Relaxed surfaces of Sc2Ir6B (Fm-3m)

Miller indices refer to the conventional cell with roughly a = 8.0 Å. A slab's termination, or an adsorbate's site, needn't be the most stable one. Unless it was free, the lattice is the bulk crystal's, which may come from another functional.

A (111) slab (3 B, 18 Ir and 6 Sc atoms), relaxed in r2SCAN:
27
Lattice="5.6645 0 0 -2.8322 4.9056 0 0 0 26.5456" pbc="T T F"
Sc 2.832 1.635 7.435
Ir 0 1.764 7.561
Ir -1.304 4.023 7.561
Ir 1.304 4.023 7.561
B 0 0 8.618
Ir 1.473 0.85 9.844
Ir 4.191 0.85 9.844
Ir 2.832 3.205 9.844
Sc 0 3.27 9.837
Sc 0 0 12.124
Ir 2.832 0.06 12.068
Ir 1.468 2.423 12.068
Ir 4.196 2.423 12.068
B 0 3.27 13.273
Sc 2.832 1.635 14.422
Ir 0 1.575 14.478
Ir -1.468 4.118 14.478
Ir 1.468 4.118 14.478
Ir 1.359 0.785 16.702
Ir 4.305 0.785 16.702
Sc 0 3.27 16.709
Ir 2.832 3.336 16.702
B 2.832 1.635 17.928
Ir -1.304 2.517 18.984
Ir 1.304 2.517 18.984
Ir 0 4.776 18.984
Sc 0 0 19.111

A (110) slab (4 B, 24 Ir and 8 Sc atoms), relaxed in r2SCAN:
36
Lattice="5.6645 0 0 0 8.0108 0 0 0 26.1273" pbc="T T F"
Ir 1.422 0 7.658
Ir 4.243 0 7.658
B 2.832 4.005 8.715
Ir 2.832 1.95 8.839
Ir 2.832 6.06 8.839
Sc 0 1.998 8.884
Sc 0 6.013 8.884
Ir 1.458 0 10.243
Ir 4.206 0 10.243
Ir 1.383 4.005 10.21
Ir 4.282 4.005 10.21
Sc 2.832 2.022 11.641
Ir 0 2.072 11.639
Ir 0 5.939 11.639
Sc 2.832 5.989 11.641
B 0 0 11.718
Ir 1.354 4.005 12.984
Ir 4.31 4.005 12.984
Ir 1.478 0 13.144
Ir 4.187 0 13.144
B 2.832 4.005 14.409
Ir 2.832 1.934 14.488
Sc 0 1.984 14.487
Sc 0 6.027 14.487
Ir 2.832 6.077 14.488
Ir 1.45 0 15.917
Ir 4.215 0 15.917
Ir 1.374 4.005 15.884
Ir 4.29 4.005 15.884
Sc 2.832 2.008 17.243
Sc 2.832 6.003 17.243
Ir 0 2.055 17.288
Ir 0 5.956 17.288
B 0 0 17.412
Ir 1.411 4.005 18.47
Ir 4.254 4.005 18.47

A (331) slab (6 B, 36 Ir and 12 Sc atoms), relaxed in r2SCAN:
54
Lattice="5.6645 0 0 2.8322 12.3454 0 0 0 25.0409" pbc="T T F"
Sc 2.832 2.01 7.567
Ir 5.664 1.998 7.668
Ir 4.249 8.194 7.682
Ir 7.08 8.194 7.682
B 2.832 12.282 7.86
Ir 1.326 4.145 8.395
Ir 4.339 4.145 8.395
Ir 2.832 10.32 8.427
Sc 5.664 10.391 8.451
Ir 1.459 0.294 9.303
Ir 4.205 0.294 9.303
Sc 5.664 6.471 9.303
Ir 2.832 6.589 9.267
B 2.832 4.589 9.734
Ir 2.832 2.53 10.22
Sc 5.664 2.6 10.241
Ir 4.201 8.759 10.229
Ir 7.128 8.759 10.229
Sc 2.832 11.047 11.141
Ir 5.664 11.114 11.121
Ir 1.372 4.896 11.201
Ir 4.293 4.896 11.201
B 5.664 9.115 11.653
Ir 1.477 0.962 11.987
Ir 4.188 0.962 11.987
Sc 2.832 7.141 12.074
Ir 5.664 7.082 12.064
Sc 2.832 3.256 12.967
Ir 5.664 3.314 12.977
Ir 4.188 9.434 13.054
Ir 7.141 9.434 13.054
B 5.664 1.281 13.387
Ir 1.372 5.5 13.84
Ir 4.293 5.5 13.84
Ir 2.832 11.628 13.92
Sc 5.664 11.694 13.9
Ir 1.464 1.637 14.812
Ir 4.201 1.637 14.812
Sc 5.664 7.796 14.8
Ir 2.832 7.866 14.821
B 2.832 5.807 15.307
Sc 5.664 3.925 15.738
Ir 4.205 10.102 15.738
Ir 7.124 10.102 15.738
Ir 2.832 3.807 15.774
Sc 5.664 0.005 16.59
Ir 2.832 0.076 16.613
Ir 4.339 6.252 16.646
Ir 6.99 6.252 16.646
B 5.664 10.46 17.18
Ir 1.415 2.202 17.359
Ir 4.249 2.202 17.359
Ir 5.664 8.398 17.373
Sc 2.832 8.387 17.474

A (311) slab (5 B, 30 Ir and 10 Sc atoms), relaxed in r2SCAN:
45
Lattice="5.6645 0 0 -2.8322 9.3935 0 0 0 25.8124" pbc="T T F"
Sc 0 3.507 7.59
Ir -1.308 8.071 7.609
Ir 1.308 8.071 7.609
Ir 2.832 3.245 7.684
B 0 0.062 7.932
Sc 2.832 5.985 8.612
Ir 0 6.057 8.631
Ir 1.438 1.316 8.715
Ir 4.226 1.316 8.715
Ir 1.453 3.807 9.864
Ir 4.211 3.807 9.864
Ir 2.832 8.533 9.913
Sc 0 8.558 9.936
B 0 5.141 10.502
Ir 2.832 1.746 11.049
Sc 0 1.703 11.094
Ir -1.481 6.449 11.12
Ir 1.481 6.449 11.12
Sc 2.832 4.264 12.319
Ir -1.47 8.921 12.281
Ir 1.47 8.921 12.281
Ir 0 4.246 12.373
B 2.832 0.854 12.906
Ir 2.832 6.856 13.439
Ir 1.362 2.18 13.531
Ir 4.303 2.18 13.531
Sc 0 6.838 13.494
Sc 0 0.005 14.719
Ir -1.351 4.652 14.693
Ir 1.351 4.652 14.693
Ir 0 9.355 14.763
B 2.832 5.961 15.31
Sc 2.832 2.543 15.876
Ir 0 2.568 15.9
Ir -1.379 7.294 15.948
Ir 1.379 7.294 15.948
Ir 1.438 0.392 17.097
Ir 4.226 0.392 17.097
Ir 2.832 5.044 17.181
Sc 0 5.117 17.2
B 0 1.646 17.881
Ir 0 7.857 18.129
Ir 1.524 3.031 18.203
Ir 4.141 3.031 18.203
Sc 2.832 7.595 18.222
